Relaxed point defects in Cd5Se4S (I-4)

Each is one defect in a periodic cell, named by the atoms that it adds and removes. Nearby atoms may have rearranged, and its site needn't be the most stable one. Unless it was free, the lattice is the bulk crystal's, which may come from another functional.

One S vacancy (Cd25S4Se20, charge +2), relaxed in r2SCAN:
49
Lattice="0 9.6152 0 -9.6152 0 0 -4.8076 4.8076 15.204" pbc="T T T"
Se -3.859 1.952 0.022
Se -5.751 7.668 0.023
Cd -4.799 9.617 1.507
Cd -2.953 3.89 1.575
Cd -6.653 5.73 1.577
Cd -8.443 2.361 1.9
Cd -1.165 7.254 1.904
S -4.804 4.808 3.046
Se -1.029 2.892 3.096
Se -8.58 6.72 3.1
Se -2.914 8.687 3.1
Se -6.695 10.54 3.095
Cd -5.68 2.934 4.553
Cd -3.928 6.679 4.559
Cd -9.612 4.806 4.674
Cd -7.76 8.692 4.694
Cd -1.846 10.539 4.696
Se -3.818 1.937 6.099
Se -7.643 3.819 6.085
Se -1.965 5.793 6.089
Se -5.792 7.68 6.101
S -9.611 9.614 6.118
Cd -2.919 3.875 7.644
Cd -6.689 5.738 7.641
Cd -10.541 7.726 7.556
Cd -4.803 9.616 7.596
Cd -8.681 11.502 7.555
S -4.805 4.809 9.082
Se -8.621 6.777 9.11
Se -12.481 8.634 9.094
Se -6.739 10.603 9.094
Se -10.599 12.457 9.111
Cd -9.608 4.809 10.524
Cd -3.885 6.668 10.498
Cd -5.723 12.568 10.501
Cd -7.74 8.743 10.64
Cd -11.483 10.494 10.642
Se -11.525 5.849 12.092
Se -5.73 7.732 12.1
Se -3.874 11.511 12.102
Se -7.696 13.389 12.098
S -9.611 9.62 12.152
Cd -7.16 5.974 13.291
Cd -12.059 13.268 13.292
Cd -10.524 7.766 13.621
Cd -8.698 11.472 13.624
Cd -4.801 9.621 13.694
Se -12.461 8.678 15.173
Se -6.761 10.558 15.174

One S vacancy (Cd25S4Se20, charge -2), relaxed in r2SCAN:
49
Lattice="0 9.6152 0 -9.6152 0 0 -4.8076 4.8076 15.204" pbc="T T T"
Se -7.662 3.864 0.004
Se -1.938 5.74 0.007
Cd -8.532 1.439 0.92
Cd -1.14 8.16 0.994
Cd -2.905 3.823 1.575
Cd -6.722 5.796 1.569
Cd -4.814 9.618 1.562
Se -10.406 2.747 2.821
Se -8.825 6.874 2.829
Se -6.804 0.982 3.034
S -4.814 4.808 3.034
Se -2.857 8.648 3.083
Cd -9.61 4.807 4.325
Cd -5.767 2.922 4.483
Cd -3.868 6.679 4.504
Cd -7.793 8.634 4.522
Cd -1.817 10.612 4.528
Se -7.725 3.866 6.039
Se -11.497 5.75 6.037
Se -3.814 1.961 6.052
Se -5.807 7.673 6.06
S -9.614 9.619 6.085
Cd -6.689 5.727 7.647
Cd -10.572 7.752 7.557
Cd -4.804 9.625 7.576
Cd -8.654 11.48 7.562
Cd -2.918 3.897 7.65
S -4.803 4.813 9.123
Se -8.638 6.774 9.12
Se -10.576 12.473 9.124
Se -12.504 8.678 9.168
Se -6.719 10.56 9.176
Cd -9.574 4.806 10.663
Cd -3.926 6.701 10.675
Cd -5.669 12.532 10.675
Cd -7.645 8.6 10.808
Cd -11.559 10.627 10.797
Se -11.533 5.775 12.13
S -9.605 9.617 12.123
Se -7.644 13.46 12.172
Se -5.807 7.479 12.379
Se -13.396 11.746 12.369
Cd -10.548 7.757 13.625
Cd -8.663 11.47 13.63
Cd -4.796 9.618 13.651
Cd -12.655 13.967 14.198
Cd -6.511 5.277 14.272
Se -8.66 6.735 15.192
Se -10.561 12.491 15.188

One S vacancy (Cd25S4Se20, charge -1, atomic moments summing to 0.5 μB), relaxed in r2SCAN:
49
Lattice="0 9.6152 0 -9.6152 0 0 -4.8076 4.8076 15.204" pbc="T T T"
Se -7.671 3.778 0.004
Se -1.932 5.818 0.003
Cd -8.71 1.459 1.005
Cd -0.974 8.117 1.098
Cd -4.815 9.619 1.531
Cd -2.893 3.865 1.559
Cd -6.729 5.742 1.556
Se -10.439 2.76 2.845
Se -8.786 6.854 2.856
Se -6.84 0.966 2.958
S -4.811 4.807 3.008
Se -2.833 8.663 3.017
Cd -5.784 2.913 4.439
Cd -9.613 4.803 4.371
Cd -3.851 6.687 4.469
Cd -7.774 8.652 4.541
Cd -1.837 10.598 4.55
Se -3.841 1.962 6.035
Se -7.708 3.859 6.031
Se -11.511 5.757 6.034
Se -5.784 7.678 6.044
S -9.613 9.62 6.081
Cd -2.922 3.889 7.647
Cd -6.684 5.735 7.639
Cd -10.558 7.745 7.558
Cd -4.805 9.628 7.582
Cd -8.663 11.489 7.562
S -4.804 4.815 9.127
Se -8.642 6.752 9.139
Se -10.567 12.496 9.148
Se -12.493 8.679 9.166
Se -6.73 10.566 9.177
Cd -9.576 4.811 10.722
Cd -3.903 6.7 10.656
Cd -5.704 12.548 10.659
Cd -7.674 8.618 10.791
Cd -11.532 10.615 10.782
Se -11.569 5.753 12.2
S -9.606 9.62 12.163
Se -7.606 3.888 12.254
Se -13.423 11.711 12.34
Se -5.792 7.512 12.352
Cd -10.505 7.726 13.643
Cd -8.7 11.508 13.642
Cd -4.795 9.612 13.678
Cd -12.774 13.814 14.092
Cd -6.367 5.42 14.185
Se -8.566 6.711 15.187
Se -10.648 12.507 15.188

One Se vacancy (Cd25S5Se19, charge -2), relaxed in r2SCAN:
49
Lattice="0 9.6152 0 -9.6152 0 0 -4.8076 4.8076 15.204" pbc="T T T"
Cd -8.866 2.302 0.962
Cd -6.523 5.288 0.994
Cd -0.886 7.683 1.449
Cd -4.849 9.673 1.519
Cd -2.934 3.872 1.608
Se -6.934 1.103 2.823
Se -8.454 6.622 2.815
S -4.854 4.805 3.028
Se -2.862 8.643 3.025
Se -10.562 2.863 3.067
Cd -5.794 2.885 4.422
Cd -7.737 8.684 4.372
Cd -9.56 4.874 4.466
Cd -3.911 6.67 4.473
Cd -1.863 10.543 4.602
Se -1.923 5.783 6.046
Se -5.835 7.682 6.037
S -9.555 9.595 6.033
Se -3.875 1.934 6.057
Se -7.675 3.847 6.09
Cd -10.53 7.755 7.53
Cd -2.924 3.872 7.63
Cd -4.825 9.59 7.593
Cd -8.705 11.498 7.562
Cd -6.656 5.722 7.688
Se -8.65 6.748 9.131
Se -12.473 8.649 9.118
Se -6.749 10.589 9.133
S -4.772 4.771 9.174
Se -10.602 12.513 9.178
Cd -3.816 6.659 10.67
Cd -7.733 8.683 10.748
Cd -5.637 12.454 10.707
Cd -9.703 4.904 10.766
Cd -11.547 10.568 10.784
Se -7.668 3.838 12.121
Se -5.754 7.672 12.163
S -9.622 9.621 12.16
Se -11.521 5.98 12.381
Se -13.504 11.336 12.392
Cd -8.668 11.497 13.635
Cd -6.683 5.722 13.735
Cd -12.545 13.484 13.69
Cd -10.732 8.273 14.175
Cd -4.585 9.061 14.266
Se -8.648 6.766 15.186
Se -6.732 10.544 15.188
Se -10.566 12.517 15.195
S -4.813 14.387 15.189

One Se vacancy (Cd25S5Se19, charge -1, atomic moments summing to 0.5 μB), relaxed in r2SCAN:
49
Lattice="0 9.6152 0 -9.6152 0 0 -4.8076 4.8076 15.204" pbc="T T T"
Cd -8.722 2.248 1.065
Cd -6.687 5.337 1.086
Cd -0.881 7.726 1.432
Cd -4.852 9.624 1.498
Cd -2.937 3.877 1.574
Se -6.898 1.076 2.844
Se -8.493 6.635 2.836
Se -10.543 2.876 3.001
S -4.892 4.791 2.953
Se -2.863 8.642 3
Cd -5.777 2.895 4.436
Cd -3.933 6.661 4.429
Cd -7.744 8.679 4.42
Cd -9.582 4.857 4.492
Cd -1.846 10.55 4.568
Se -3.852 1.938 6.041
Se -1.951 5.787 6.031
Se -5.82 7.679 6.03
S -9.57 9.6 6.032
Se -7.674 3.845 6.085
Cd -10.535 7.747 7.534
Cd -2.928 3.878 7.637
Cd -4.817 9.599 7.588
Cd -8.694 11.493 7.567
Cd -6.663 5.732 7.686
Se -12.475 8.65 9.127
S -4.784 4.777 9.179
Se -8.638 6.769 9.155
Se -6.752 10.567 9.152
Se -10.595 12.515 9.177
Cd -9.675 4.893 10.75
Cd -3.846 6.671 10.662
Cd -5.663 12.464 10.691
Cd -7.728 8.684 10.807
Cd -11.52 10.565 10.771
Se -5.709 7.719 12.249
S -9.653 9.587 12.229
Se -7.665 13.456 12.157
Se -11.538 5.95 12.36
Se -13.484 11.366 12.37
Cd -8.612 11.457 13.642
Cd -6.729 5.765 13.744
Cd -12.547 13.481 13.712
Cd -10.875 8.123 14.072
Cd -14.037 9.206 14.188
S -4.812 4.846 15.181
Se -8.747 6.795 15.18
Se -6.631 10.515 15.181
Se -10.564 12.436 15.181

One interstitial S atom (Cd25S6Se20, charge -2), relaxed in r2SCAN:
51
Lattice="0 9.6152 0 -9.6152 0 0 -4.8076 4.8076 15.204" pbc="T T T"
S 0 9.612 0.001
Cd -8.693 1.894 1.469
Cd -2.918 3.86 1.481
Cd -6.694 5.755 1.479
Cd -0.919 7.715 1.467
Cd -4.807 9.61 1.558
S -4.804 4.811 2.758
Se -6.721 1.077 3.003
Se -1.01 2.834 2.991
Se -8.604 6.779 2.99
Se -2.889 8.539 3.004
Cd -9.613 4.805 4.509
Cd -7.777 8.811 4.547
Cd -5.64 2.977 4.591
Cd -3.964 6.649 4.599
Cd -1.841 10.423 4.552
Se -7.904 3.674 6.068
S -4.803 4.812 6.057
Se -11.316 5.943 6.07
Se -5.927 7.948 6.097
S -9.615 9.616 6.09
Se -3.69 11.289 6.102
Cd -2.995 3.947 7.542
Cd -6.616 5.674 7.537
Cd -10.397 7.762 7.616
Cd -8.824 11.47 7.613
Cd -4.804 9.613 7.717
Se -10.706 2.904 9.155
Se -8.518 6.711 9.157
Se -12.428 8.599 9.189
Se -6.798 10.63 9.187
S -4.805 4.808 9.377
Cd -9.612 4.807 10.603
Cd -3.852 6.682 10.678
Cd -7.726 8.688 10.699
Cd -11.501 10.545 10.698
Cd -5.757 12.547 10.675
Se -11.5 5.783 12.201
Se -5.788 7.683 12.202
S -9.616 9.613 12.172
Se -13.441 11.547 12.202
Se -7.724 13.448 12.2
Cd -8.708 11.483 13.644
Cd -6.671 5.713 13.723
Cd -10.515 7.745 13.652
Cd -4.805 9.613 13.674
Cd -12.557 13.52 13.722
Se -8.633 6.694 15.173
Se -12.498 8.628 15.157
Se -6.73 10.597 15.155
Se -10.593 12.532 15.166

One interstitial Se atom (Cd25S5Se21, charge -2), relaxed in r2SCAN:
51
Lattice="0 9.6152 0 -9.6152 0 0 -4.8076 4.8076 15.204" pbc="T T T"
Cd -8.713 1.905 1.454
Cd -2.919 3.861 1.472
Cd -6.694 5.753 1.47
Cd -0.903 7.706 1.451
Cd -4.809 9.612 1.529
S -4.804 4.813 2.732
Se -6.738 1.05 2.97
Se -1.015 2.838 2.986
Se -8.601 6.774 2.983
Se -2.873 8.569 2.971
Cd -9.613 4.806 4.503
Cd -7.789 8.804 4.545
Cd -5.666 2.91 4.551
Cd -3.938 6.715 4.557
Cd -1.828 10.429 4.554
Se -4.802 4.81 6.048
Se -7.924 3.659 6.068
Se -11.298 5.958 6.069
Se -5.936 7.977 6.095
S -9.614 9.616 6.093
Se -3.679 11.26 6.105
Cd -2.937 3.915 7.579
Cd -6.675 5.705 7.569
Cd -10.4 7.771 7.619
Cd -8.822 11.461 7.617
Cd -4.804 9.612 7.736
Se -8.54 6.725 9.187
Se -12.429 8.592 9.2
Se -6.797 10.636 9.197
Se -10.683 12.506 9.188
S -4.805 4.807 9.393
Cd -9.611 4.807 10.63
Cd -3.853 6.675 10.687
Cd -7.718 8.704 10.715
Cd -11.512 10.53 10.715
Cd -5.755 12.552 10.684
Se -11.499 5.788 12.211
Se -5.787 7.683 12.205
S -9.616 9.613 12.18
Se -13.443 11.547 12.208
Se -7.723 13.442 12.209
Cd -8.71 11.48 13.65
Cd -6.668 5.71 13.718
Cd -10.513 7.747 13.658
Cd -4.805 9.612 13.672
Cd -12.558 13.522 13.718
Se -6.729 10.596 15.15
S -4.807 4.806 15.198
Se -8.627 6.696 15.163
Se -12.501 8.628 15.152
Se -10.597 12.531 15.157

One interstitial Se atom (Cd25S5Se21, charge -1, atomic moments summing to 0.7 μB), relaxed in r2SCAN:
51
Lattice="0 9.6152 0 -9.6152 0 0 -4.8076 4.8076 15.204" pbc="T T T"
Cd -2.912 3.848 1.44
Cd -6.698 5.764 1.445
Cd -8.703 1.875 1.46
Cd -0.909 7.736 1.46
Cd -4.808 9.611 1.525
S -4.803 4.806 2.732
Se -6.758 0.976 3.006
Se -1.007 2.855 2.977
Se -8.604 6.76 2.977
Se -2.854 8.639 3.004
Cd -5.8 2.977 4.438
Cd -3.806 6.639 4.439
Cd -9.611 4.807 4.482
Cd -7.756 8.697 4.593
Cd -1.862 10.537 4.591
Se -7.93 3.671 6.078
Se -4.805 4.809 6.063
Se -11.293 5.948 6.076
Se -5.825 7.785 6.093
S -9.616 9.617 6.06
Se -3.787 11.448 6.095
Cd -10.409 7.797 7.617
Cd -8.816 11.437 7.615
Cd -2.889 4.028 7.698
Cd -6.72 5.596 7.697
Cd -4.804 9.614 7.67
Se -8.573 6.741 9.196
Se -12.446 8.626 9.156
Se -6.781 10.605 9.153
Se -10.654 12.492 9.195
S -4.806 4.81 9.413
Cd -9.613 4.808 10.658
Cd -3.862 6.725 10.685
Cd -7.71 8.71 10.727
Cd -11.518 10.526 10.729
Cd -5.749 12.507 10.68
Se -11.52 5.798 12.194
Se -5.787 7.696 12.216
S -9.615 9.614 12.173
Se -13.444 11.536 12.216
Se -7.706 13.432 12.192
Cd -10.518 7.747 13.648
Cd -8.704 11.48 13.642
Cd -6.667 5.705 13.71
Cd -4.804 9.614 13.706
Cd -12.558 13.525 13.712
S -4.807 4.805 15.191
Se -8.634 6.688 15.155
Se -12.493 8.611 15.172
Se -6.733 10.615 15.169
Se -10.591 12.535 15.152

Cd in place of one S atom (Cd26S4Se20, charge +4), relaxed in r2SCAN:
50
Lattice="0 9.6152 0 -9.6152 0 0 -4.8076 4.8076 15.204" pbc="T T T"
Cd -5.058 9.538 1.446
Cd -3.031 4.095 1.482
Cd -6.678 5.724 1.519
Cd -2.064 1.044 1.649
Cd -8.378 2.409 1.906
Cd -1.157 7.173 1.924
S -4.846 4.806 3.019
Se -1.034 2.937 3.092
Se -8.555 6.717 3.075
Se -2.933 8.687 3.092
Se -6.725 10.539 3.138
Cd -5.649 2.919 4.543
Cd -3.99 6.507 4.67
Cd -7.738 8.65 4.708
Cd -9.439 4.962 4.834
Cd -1.826 10.543 4.92
Se -3.835 1.951 6.126
Se -7.576 3.769 6.108
Se -1.932 5.773 6.068
Se -5.758 7.69 6.099
S -9.556 9.565 6.144
Cd -6.635 5.726 7.648
Cd -10.531 7.704 7.592
Cd -4.763 9.6 7.635
Cd -8.64 11.46 7.582
Cd -2.879 3.868 7.674
S -4.767 4.799 9.071
Se -8.58 6.757 9.076
Se -12.453 8.613 9.102
Se -6.701 10.58 9.092
Se -10.557 12.439 9.083
Cd -9.545 4.783 10.47
Cd -3.868 6.65 10.49
Cd -5.675 12.546 10.468
Cd -7.688 8.704 10.602
Cd -11.444 10.494 10.609
Se -11.48 5.796 12.031
Se -5.694 7.726 12.093
S -9.55 9.617 12.102
Se -3.846 11.475 12.061
Se -7.656 13.366 12.051
Cd -7.149 5.96 13.165
Cd -12.083 13.254 13.239
Cd -10.643 7.816 13.405
Cd -8.661 11.476 13.547
Cd -4.746 9.606 13.649
Se -12.423 8.641 15.142
Se -6.704 10.606 15.103
Se -10.562 12.402 15.141
Se -8.683 6.737 15.189

Cd in place of one S atom (Cd26S4Se20, charge -2), relaxed in r2SCAN:
50
Lattice="0 9.6152 0 -9.6152 0 0 -4.8076 4.8076 15.204" pbc="T T T"
Se -7.564 3.897 0.035
Cd -9.638 9.698 0.547
Cd -4.832 9.614 1.389
Cd -2.955 3.718 1.508
Cd -6.66 5.915 1.491
Cd -1.145 7.551 1.63
Cd -8.445 2.056 1.773
S -4.803 4.839 2.954
Se -8.651 6.715 3.102
Se -3.033 8.655 3.144
Se -10.592 3.021 3.161
Se -6.496 10.631 3.236
Cd -3.963 6.648 4.54
Cd -5.655 3.087 4.59
Cd -7.74 8.712 4.578
Cd -1.899 10.596 4.559
Cd -9.619 4.887 4.729
S -9.637 9.644 6.025
Se -3.793 2.007 6.137
Se -5.839 7.651 6.128
Se -7.641 3.876 6.168
Se -2.018 5.824 6.164
Cd -10.548 7.805 7.529
Cd -4.83 9.641 7.533
Cd -8.713 11.491 7.521
Cd -2.972 3.921 7.749
Cd -6.682 5.765 7.771
Se -8.689 6.808 9.13
Se -2.883 8.703 9.066
Se -6.791 10.536 9.062
Se -10.61 12.446 9.111
S -4.829 4.818 9.24
Cd -9.68 4.827 10.573
Cd -3.874 6.795 10.601
Cd -5.788 12.446 10.588
Cd -7.768 8.722 10.748
Cd -11.486 10.515 10.721
Se -7.837 13.295 12.035
Se -11.523 5.87 12.106
Se -3.876 11.456 12.136
Se -5.812 7.684 12.161
S -9.652 9.597 12.211
Cd -6.261 5.308 13.405
Cd -13.172 13.817 13.373
Cd -10.411 7.664 13.743
Cd -8.894 11.525 13.737
Cd -4.812 9.558 13.772
Se -8.375 6.548 15.048
Se -10.899 12.699 15.035
Se -6.881 10.506 15.178

Cd in place of one S atom (Cd26S4Se20, charge -1, atomic moments summing to 0.5 μB), relaxed in r2SCAN:
50
Lattice="0 9.6152 0 -9.6152 0 0 -4.8076 4.8076 15.204" pbc="T T T"
Se -7.6 3.863 0.027
Se -2.055 5.765 0.004
Cd -9.625 9.644 0.568
Cd -4.831 9.619 1.343
Cd -2.981 3.76 1.482
Cd -6.659 5.879 1.483
Cd -8.519 2.118 1.83
Cd -1.108 7.515 1.776
S -4.819 4.824 2.959
Se -8.61 6.657 3.15
Se -3.069 8.652 3.136
Se -1.039 3.005 3.162
Se -6.545 10.606 3.173
Cd -3.977 6.637 4.544
Cd -5.664 3.033 4.564
Cd -7.736 8.701 4.587
Cd -1.912 10.559 4.575
Cd -9.63 4.837 4.755
S -9.636 9.629 6.021
Se -3.808 1.991 6.132
Se -5.834 7.653 6.132
Se -7.63 3.847 6.158
Se -2.026 5.81 6.154
Cd -10.546 7.784 7.525
Cd -8.72 11.48 7.52
Cd -4.828 9.633 7.556
Cd -2.974 3.905 7.744
Cd -6.682 5.75 7.755
Se -8.678 6.801 9.123
Se -12.481 8.703 9.066
Se -6.797 10.546 9.065
Se -10.602 12.453 9.113
S -4.828 4.818 9.231
Cd -9.65 4.82 10.578
Cd -3.865 6.793 10.585
Cd -5.791 12.454 10.583
Cd -7.787 8.732 10.729
Cd -11.476 10.519 10.718
Se -11.51 5.869 12.095
Se -5.792 7.752 12.129
Se -3.871 11.468 12.124
Se -7.786 13.361 12.075
S -9.642 9.619 12.228
Cd -13.163 13.817 13.343
Cd -6.187 5.418 13.375
Cd -10.418 7.672 13.725
Cd -8.871 11.569 13.721
Cd -4.824 9.607 13.775
Se -8.369 6.578 15.039
Se -10.911 12.672 15.036

Cd in place of one Se atom (Cd26S5Se19, charge +4), relaxed in r2SCAN:
50
Lattice="0 9.6152 0 -9.6152 0 0 -4.8076 4.8076 15.204" pbc="T T T"
Cd -0.958 7.734 1.393
Cd -4.72 9.396 1.382
Cd -2.664 3.943 1.477
Cd -5.631 2.824 1.699
Cd -8.968 1.395 1.875
Cd -6.456 6.277 2.021
S -4.762 4.742 3.044
Se -8.73 6.788 3.039
Se -2.844 8.645 3
Se -10.602 2.891 3.126
Se -6.688 10.518 3.059
Cd -9.612 4.851 4.623
Cd -3.779 6.827 4.65
Cd -1.965 10.538 4.654
Cd -5.785 2.948 4.864
Cd -7.914 8.514 4.863
Se -1.953 5.751 6.094
Se -5.794 7.675 6.059
S -9.709 9.657 6.1
Se -3.832 11.538 6.148
Se -7.758 3.896 6.157
Cd -10.606 7.743 7.554
Cd -4.863 9.612 7.633
Cd -8.739 11.497 7.574
Cd -2.963 3.894 7.695
Cd -6.704 5.784 7.701
Se -10.619 2.878 9.094
S -4.834 4.846 9.092
Se -8.711 6.758 9.089
Se -2.906 8.66 9.093
Se -6.772 10.64 9.09
Cd -3.894 6.712 10.498
Cd -7.777 8.719 10.531
Cd -5.782 12.615 10.514
Cd -9.665 4.801 10.56
Cd -11.534 10.556 10.587
S -9.614 9.695 12.05
Se -7.731 3.862 12.119
Se -11.644 5.73 12.119
Se -5.845 7.651 12.067
Se -3.82 11.661 12.067
Cd -10.179 7.56 13.065
Cd -5.192 9.845 13.182
Cd -8.691 11.504 13.538
Cd -6.587 5.672 13.564
Cd -12.593 13.501 13.73
Se -8.699 6.798 15.148
Se -6.738 10.633 15.108
Se -10.639 12.388 15.106
S -4.848 4.818 15.171

Cd in place of one Se atom (Cd26S5Se19, charge -2), relaxed in r2SCAN:
50
Lattice="0 9.6152 0 -9.6152 0 0 -4.8076 4.8076 15.204" pbc="T T T"
Se -5.674 7.725 0.029
Cd -7.17 3.753 0.606
Cd -9.072 1.976 1.236
Cd -0.967 7.568 1.403
Cd -3.01 3.91 1.503
Cd -4.824 9.773 1.481
Cd -6.412 5.911 1.868
Se -6.87 1.05 2.946
Se -2.854 8.682 2.976
Se -1.113 2.886 3.119
Se -8.629 6.862 3.1
S -4.537 4.9 3.317
Cd -5.727 2.929 4.414
Cd -9.589 4.834 4.496
Cd -7.686 8.805 4.626
Cd -1.886 10.516 4.639
Cd -3.71 6.844 4.677
Se -7.653 3.842 6.036
Se -5.759 7.711 6.13
S -9.61 9.628 6.123
Se -3.879 11.521 6.082
Se -11.431 5.799 6.182
Cd -8.641 11.512 7.534
Cd -2.937 3.855 7.601
Cd -6.658 5.711 7.632
Cd -10.489 7.779 7.646
Cd -4.764 9.615 7.683
S -4.811 4.719 9.096
Se -8.594 6.714 9.145
Se -6.719 10.629 9.132
Se -10.581 12.468 9.065
Se -12.454 8.627 9.212
Cd -9.575 4.74 10.637
Cd -3.881 6.565 10.592
Cd -7.673 8.697 10.667
Cd -11.498 10.632 10.742
Cd -5.647 12.508 10.716
Se -11.548 5.635 12.13
Se -5.839 7.502 12.102
S -9.515 9.706 12.052
Se -7.683 13.377 12.185
Se -13.486 11.367 12.302
Cd -11.075 8.061 13.243
Cd -13.859 8.901 13.738
Cd -6.885 5.721 13.8
Cd -8.556 11.383 13.753
Cd -12.569 13.388 13.775
Se -8.908 6.927 15.061
Se -6.497 10.347 15.082
S -4.946 14.294 15.146

Cd in place of one Se atom (Cd26S5Se19, charge -1, atomic moments summing to 0.5 μB), relaxed in r2SCAN:
50
Lattice="0 9.6152 0 -9.6152 0 0 -4.8076 4.8076 15.204" pbc="T T T"
Se -5.693 7.64 0.028
S -0.086 9.573 0.017
Cd -7.569 3.779 0.532
Cd -2.934 3.878 1.421
Cd -0.956 7.578 1.375
Cd -4.787 9.709 1.43
Cd -8.825 1.697 1.691
Cd -6.517 5.858 1.866
Se -2.844 8.652 2.956
Se -1.119 2.847 3.122
Se -8.671 6.834 3.118
Se -6.708 10.484 3.125
S -4.587 4.822 3.173
Cd -5.69 2.918 4.462
Cd -9.616 4.799 4.518
Cd -3.762 6.766 4.566
Cd -1.918 10.479 4.653
Cd -7.718 8.669 4.758
Se -7.648 3.834 6.02
Se -11.486 5.797 6.135
Se -5.709 7.658 6.147
S -9.64 9.613 6.141
Se -3.857 11.519 6.122
Cd -8.64 11.507 7.517
Cd -2.924 3.873 7.621
Cd -6.683 5.703 7.637
Cd -10.547 7.752 7.638
Cd -4.766 9.6 7.691
Se -10.534 2.911 9.058
S -4.815 4.755 9.081
Se -8.621 6.72 9.131
Se -6.738 10.61 9.126
Se -12.46 8.642 9.237
Cd -3.887 6.57 10.599
Cd -5.747 12.566 10.638
Cd -9.566 4.777 10.68
Cd -7.708 8.683 10.665
Cd -11.441 10.667 10.688
Se -5.822 7.567 12.114
S -9.53 9.709 12.082
Se -11.549 5.687 12.155
Se -13.437 11.6 12.154
Se -7.662 13.444 12.241
Cd -11.091 8.079 13.279
Cd -13.77 9.222 13.357
Cd -8.52 11.399 13.734
Cd -6.827 5.802 13.846
Cd -12.542 13.471 13.827
Se -8.945 6.919 15.048
Se -6.432 10.361 15.033

One interstitial Cd atom (Cd51S10Se40, charge +2), relaxed in r2SCAN:
101
Lattice="-9.6152 -9.6152 -6.0816 -14.4227 4.8076 -3.0408 9.6152 0 -12.1632" pbc="T T T"
S -14.406 -4.808 -21.272
Cd -9.611 -4.812 -19.761
Se -3.857 -7.65 -18.234
Se -7.674 -5.774 -18.236
Se -11.551 -3.85 -18.238
Cd -10.551 -1.866 -16.816
Cd 0.932 -7.755 -16.745
Cd -12.561 -5.747 -16.698
Cd -16.307 -3.881 -16.685
Cd -6.671 -3.869 -16.703
Cd -4.805 0.008 -16.719
Cd -2.927 -5.736 -16.649
Se -10.608 -6.805 -15.241
Se -0.967 -6.751 -15.198
S -14.429 -4.828 -15.218
S -4.816 -4.788 -15.207
Se 0.966 -2.859 -15.207
Se -8.624 -2.815 -15.242
Se -12.461 -0.952 -15.218
Se -2.868 -0.952 -15.2
Se -6.749 0.981 -15.213
Cd -5.612 -6.757 -13.859
Cd -9.611 -4.811 -13.907
Cd -13.623 -2.86 -13.868
Cd -3.851 -2.922 -13.752
Cd -19.213 -4.827 -13.691
Cd -0.004 -4.795 -13.698
Cd 5.74 -2.931 -13.739
Cd -5.735 2.922 -13.731
Cd -7.732 -0.899 -13.642
Cd 1.873 -0.928 -13.634
Cd -1.87 0.931 -13.621
Cd -11.499 0.963 -13.646
Se -3.841 -7.672 -12.152
Se -17.28 -5.779 -12.165
Se -7.669 -5.797 -12.171
Se -11.564 -3.827 -12.178
Se -1.943 -3.847 -12.171
Se -5.759 -1.914 -12.197
Se 3.843 -1.934 -12.182
S -9.605 0.041 -12.194
S -0.001 -0.014 -12.173
Se -3.844 1.934 -12.168
Se -7.672 3.848 -12.174
Se -15.379 -1.953 -12.148
Cd -8.618 -7.932 -10.684
Cd -0.932 -1.881 -10.717
Cd -10.606 -1.693 -10.694
Cd -14.433 0.022 -10.651
Cd -8.686 1.903 -10.702
Cd 0.931 1.858 -10.737
Cd -12.731 -5.803 -10.601
Cd -2.903 -5.737 -10.599
Cd -9.622 -4.81 -10.647
Cd -16.323 -3.879 -10.589
Cd -6.499 -3.827 -10.595
Cd -4.789 0.005 -10.639
Cd 4.8 -0.014 -10.646
Se -6.709 -8.677 -9.084
Se -10.597 -6.76 -9.113
S -14.457 -4.795 -9.097
S -4.763 -4.832 -9.097
Se -18.256 -2.869 -9.108
Se -8.632 -2.865 -9.116
Se 0.959 -2.869 -9.14
Se -2.86 -0.982 -9.134
Se -12.509 -0.937 -9.09
Se 2.838 0.95 -9.128
Se -6.761 0.952 -9.144
Se -10.58 2.862 -9.125
Cd -15.384 -6.693 -7.654
Cd -13.515 -2.917 -7.654
Cd -3.846 -2.93 -7.654
Cd -5.764 2.926 -7.674
Cd -5.708 -6.697 -7.641
Cd 1.881 -0.969 -7.556
Cd -1.878 0.895 -7.558
Cd -17.355 -0.932 -7.542
Cd -11.489 0.963 -7.527
Cd -9.611 -4.812 -7.385
Cd -7.674 -0.808 -7.427
Se -1.943 -3.851 -6.075
Se -5.76 -1.97 -6.081
Se -15.387 -1.927 -6.081
S -9.627 0.006 -6.07
S -0.011 -0.046 -6.105
Se -13.455 1.949 -6.071
Se -3.864 1.898 -6.121
Se -7.623 -5.804 -6.04
Se -11.601 -3.807 -6.049
Cd -10.548 -1.851 -4.583
Cd -0.924 -1.908 -4.609
Cd -8.686 1.892 -4.604
Cd -6.679 -3.87 -4.471
Cd -4.822 -0.012 -4.543
Cd -12.537 3.847 -4.478
Se -2.855 -0.964 -3.054
S -4.796 -4.798 -3.042
Se -6.755 0.965 -3.046
Se -10.573 2.859 -3.025
Cd -1.945 0.803 -1.342
